Ag2AuI3F18 (Immm)

This crystal was modelled from AgIF6 (Fm-3m; itself a constructed crystal) by replacing 33.3% of the Ag by Au in an ordered pattern.

We optimised the atoms and lattice with plane-wave r2SCAN in VASP, keeping the symmetry. For comparison we relaxed it with the hybrid HSE06 (VASP) and PBEsol (VASP).

Computing times, on virtual CPUs of a shared Intel Xeon server
Method | k-points | One run
r2SCAN (VASP) | 3×3×3 | not given
r2SCAN (GPAW) | 3×3×3 | 45 min on 8 CPUs
PBEsol (VASP) | 3×3×3 | not given
r2SCAN+D4 (VASP) | 3×3×3 | not given
HSE06 (VASP) | 2×2×2 | not given
DD-r2SCANH (VASP) | 2×2×2 | not given
One run is the wall time to compute the 24-atom cell from scratch, at fixed geometry with those k-points, plus any analysis of its bands, orbitals and charges, which differs between methods. One run of DD-r2SCANH (VASP) leaves out the run for its permittivity. Semilocal runs correct the energies, forces and stresses of HSE06 (VASP) for a coarse k-mesh, and a single run's time leaves them out.

A machine-learned potential finds that this structure, once disturbed, distorts and gains at least 15 meV per atom. Spin-orbit coupling is left out of the properties listed below, though the crystal holds I. The formation energy's elemental references include the I2 molecule. The HSE06 k-mesh is coarse, which can put its gap about 0.1 eV off.

The crystal is orthorhombic, Immm (No. 71), with a = 6.202 Å, b = 8.779 Å, c = 18.739 Å. Its sites are F 8m (0.272, 0, 0.4247), 8m (0.271, 0, 0.0938), 8m (0.273, 0, 0.2449), 4g (0, 0.271, 0), 8l (0, 0.272, 0.3306); Au 2a (0, 0, 0); Ag 4i (0, 0, 0.3344); I 2d (0, 1/2, 0), 4j (1/2, 0, 0.1692).

Band gap (eV): r2SCAN gives 1.37, HSE06 gives 2.74, PBEsol gives 0.96
Formation energy (eV/atom): r2SCAN gives −1.445, HSE06 gives −1.368, PBEsol gives −1.407
Volume per atom (Å³): r2SCAN gives 21.26, HSE06 gives 22.17, PBEsol gives 20.93
Harmonic-mean electron mass (m_e): r2SCAN gives 0.906, PBEsol gives 0.869

In r2SCAN the gap is indirect; the valence edge is mainly Au d and F p; the conduction edge is mainly Au s and I p. The hybrid DD-r2SCANH in the program VASP disagrees on the band gap, giving 3.54 eV.

At 0 K, the machine-learned potential SevenNet-0 finds it unstable, with imaginary vibration at the zone centre (down to 231i cm⁻¹).